Computed properties of Cd3In2GaAs3S3 (Cm)

This crystal was derived from CdGaSbS (R3m; itself a constructed crystal) by replacing 66.7% of the Ga by In in an ordered pattern, then replacing Sb by As.

Method
Structure relaxed by r2SCAN in our DFT code. Also run on that structure: the hybrid HSE06 (our DFT code). Relaxed separately: PBEsol (our DFT code).

Computing times, on virtual CPUs of a shared Intel Xeon server
Method | k-points | One run
r2SCAN (our DFT code) | 4×5×5 | 4 min on 2 CPUs
r2SCAN (VASP) | 4×5×5 | not given
PBEsol (our DFT code) | 4×5×5 | 3 min on 1 CPU
r2SCAN+D3(BJ)+SOC (our DFT code) | 4×5×5 | 5.9 min on 4 CPUs
LC-ωPBE (our DFT code) | 3×3×3 | 5.6 min on 2 CPUs
HSE06 (our DFT code) | 4×5×5 | 3.3 min on 8 CPUs
One run is the wall time to compute the 12-atom cell from scratch, at fixed geometry with those k-points, plus any analysis of its bands, orbitals and charges, which differs between methods.

The formation energy's elemental references include the S8 molecule.

Structure
Monoclinic, Cm (No. 8), with a = 7.245 Å, b = 12.557 Å, c = 7.253 Å, β = 109.4°
S 4b (0.127, 0.1683, 0.887), 2a (0.624, 0, 0.864)
In 4b (0.006, 0.1673, 0.517)
Ga 2a (0.507, 0, 0.520)
Cd 2a (0.005, 0, 0.015), 4b (0.004, 0.3372, 0.013)
As 4b (0.124, 0.3426, 0.396), 2a (0.150, 0, 0.399)

Cd has 1 As at 2.62 to 2.63 and 3 S at 2.58 to 2.61 Å; In has 3 As at 2.61 to 2.62 and 1 S at 2.53 Å; Ga has 3 As at 2.43 to 2.44 and 1 S at 2.35 Å.

Properties
Property | r2SCAN | HSE06 | PBEsol
Band gap (eV) | 0.69 | 1.04 | 0.20
Formation energy (eV/atom) | −0.606 | n/a | −0.427
Volume per atom (Å³) | 25.93 | n/a | 25.48
Harmonic-mean electron mass (m_e) | 0.064 | 0.078 | n/a
Harmonic-mean hole mass (m_e) | 0.13 | 0.15 | n/a

In r2SCAN the gap is direct; the valence edge is mainly As p. LC-ωPBE typically makes a semiconductor's gap 4.5 eV too wide. The hybrid LC-ωPBE in our DFT code disagrees on the band gap, giving 5.39 eV.

Stability
At 0 K, the machine-learned potential MACE-MPA-0 finds no imaginary vibration at the zone centre.